Relaxed surfaces of Sr3Sc2N4 (Pnna)

Miller indices refer to the conventional cell with roughly a = 6.0 Å, b = 11.1 Å, c = 9.8 Å. A slab's termination, or an adsorbate's site, needn't be the most stable one. Unless it was free, the lattice is the bulk crystal's, which may come from another functional.

A (101) slab (32 N, 16 Sc and 24 Sr atoms), relaxed in r2SCAN:
72
Lattice="10.8795 0 0 0 11.5786 0 0 0 25.526" pbc="T T F"
Sr 3.567 3.477 7.921
Sr 1.873 9.266 7.921
N 4.409 1.213 8.483
Sr 10.727 4.44 8.459
N 1.031 7.002 8.483
Sr 5.592 10.229 8.459
N 9.218 2.502 9.09
N 7.102 8.291 9.09
Sr 7.305 4.313 9.236
Sr 9.014 10.103 9.236
N 4.444 5.368 9.384
N 0.996 11.157 9.384
Sc 2.732 0.865 9.6
N 1.672 2.778 9.565
Sc 2.708 6.654 9.6
N 3.768 8.568 9.565
Sc 10.878 1.473 9.781
Sc 5.441 7.262 9.781
Sc 5.514 1.243 10.246
Sc 10.805 7.032 10.246
N 9.239 5.637 10.31
N 7.08 11.426 10.31
Sc 8.22 1.638 10.702
Sc 8.099 7.427 10.702
N 6.536 2.849 11.15
Sr 3.776 3.747 11.245
N 9.783 8.638 11.15
Sr 1.664 9.536 11.245
N 3.818 0.86 11.441
N 1.622 6.649 11.441
N 10.007 1.407 11.806
N 6.313 7.197 11.806
Sr 10.645 4.136 11.954
Sr 5.675 9.925 11.954
Sr 6.989 4.807 12.656
Sr 9.33 10.596 12.656
Sr 1.55 0.982 12.87
Sr 3.89 6.772 12.87
Sr 5.205 1.654 13.572
Sr 0.235 7.443 13.572
N 4.567 4.382 13.72
N 0.873 10.171 13.72
N 9.257 4.929 14.085
N 7.062 10.719 14.085
Sr 9.215 2.043 14.281
Sr 7.104 7.832 14.281
N 1.097 2.94 14.376
N 4.343 8.73 14.376
Sc 2.78 4.151 14.824
Sc 2.659 9.941 14.824
N 3.799 0.153 15.216
N 1.641 5.942 15.216
Sc 0.075 4.546 15.28
Sc 5.365 10.336 15.28
Sc 5.438 4.316 15.745
Sc 0.002 10.106 15.745
Sc 8.172 4.924 15.926
Sc 8.147 10.713 15.926
N 7.112 3.011 15.961
N 9.207 8.8 15.961
N 9.884 0.421 16.142
N 6.435 6.211 16.142
Sr 1.866 1.476 16.29
Sr 3.574 7.265 16.29
N 3.778 3.287 16.436
N 1.662 9.077 16.436
N 9.849 4.576 17.043
N 6.47 10.366 17.043
Sr 5.287 1.349 17.067
Sr 0.152 7.139 17.067
Sr 9.006 2.312 17.605
Sr 7.313 8.102 17.605

A (111) slab (48 N, 24 Sc and 36 Sr atoms), relaxed in r2SCAN with the first 40 atoms held:
108
Lattice="11.5786 0 0 3.2787 12.0655 0 0 0 29.3807" pbc="T T F"
Sr 7.098 7.994 12.125
Sc 4.419 6.064 12.273
Sc 10.439 6.001 12.404
Sr 7.759 4.071 12.552
N 10.948 4.035 12.83
N 9.698 10.07 12.825
N 11.772 7.467 13.023
Sr 12.888 9.876 13.027
Sr 7.45 11.719 13.062
Sr 10.498 1.445 13.202
N 8.776 6.612 13.548
N 1.342 0.575 13.557
Sr 1.618 5.252 13.967
Sc 4.225 8.273 13.958
Sc 10.014 8.273 13.958
N 5.982 9.506 14
Sr 4.708 3.327 14.104
N 8.592 0.178 14.385
N 4.448 6.215 14.376
Sc 10.208 10.969 14.625
Sc 4.649 10.906 14.756
N 7.131 3.595 15.005
N 2.987 9.632 14.996
Sr 6.87 6.483 15.277
N 5.596 0.304 15.38
Sc 1.565 1.538 15.423
Sc 7.354 1.538 15.423
Sr 9.961 4.558 15.414
N 2.802 3.198 15.833
N 10.237 9.235 15.824
Sr 12.659 8.365 16.179
Sr 7.407 10.157 16.319
N 11.385 2.343 16.358
Sr 13.548 12 16.353
N 12.209 5.775 16.551
N 5.159 11.806 16.556
Sr 3.82 5.739 16.829
Sc 1.14 3.809 16.977
Sc 7.16 3.746 17.108
Sr 4.48 1.816 17.256
Sc 13.713 8.313 7.585
Sr 10.849 11.246 7.582
Sr 11.164 6.637 8.12
N 13.044 12.046 8.184
Sr 0.938 0.087 8.337
N 2.041 6.462 8.284
N 11.9 8.985 8.479
N 3.448 9.492 8.614
Sr 2.129 3.958 8.655
N 4.099 2.72 9.052
Sc 7.311 10.222 9.089
Sc 13.283 10.412 9.339
N 9.076 11.242 9.303
Sr 4.811 7.61 9.437
Sr 7.872 5.794 9.54
N 11.827 2.333 9.725
N 7.425 8.278 9.663
Sc 4.535 0.893 9.811
Sc 10.027 1.184 9.826
N 6.131 11.644 9.999
N 10.306 5.847 10.266
Sr 9.984 9.057 10.446
Sc 4.782 3.662 10.695
Sc 10.618 3.749 10.752
Sr 13.255 6.896 10.838
N 8.916 2.541 10.929
N 13.452 11.501 11.119
N 6.067 5.4 11.159
Sr 4.326 10.628 11.466
Sr 7.355 0.493 11.609
Sr 2.018 2.151 11.562
N 3.054 4.636 11.631
N 4.991 1.795 11.726
N 3.901 8.031 11.854
N 7.678 1.779 17.526
N 8.525 5.174 17.75
N 6.588 8.015 17.655
Sr 9.561 7.659 17.818
Sr 4.224 9.318 17.772
Sr 10.531 11.248 17.914
N 5.511 4.41 18.222
N 12.984 10.375 18.262
Sr 9.902 2.914 18.542
N 2.663 7.269 18.451
Sc 12.54 6.061 18.629
Sc 6.797 6.148 18.686
Sr 1.595 0.753 18.934
N 1.273 3.963 19.115
N 8.726 10.231 19.382
Sc 13.131 8.626 19.555
Sc 7.043 8.917 19.569
N 4.154 1.532 19.718
N 11.33 7.477 19.656
Sr 3.706 4.016 19.841
Sr 6.767 2.2 19.943
Sc 13.153 11.463 20.042
N 5.782 10.634 20.077
N 7.479 7.09 20.329
Sc 7.546 11.654 20.292
Sr 9.45 5.852 20.726
N 8.131 0.318 20.767
N 11.257 0.825 20.901
Sr 10.64 9.723 21.043
N 9.538 3.349 21.097
N 13.392 9.83 21.197
Sr 11.994 3.173 21.261
Sc 9.444 1.497 21.796
Sr 4.009 10.63 21.798
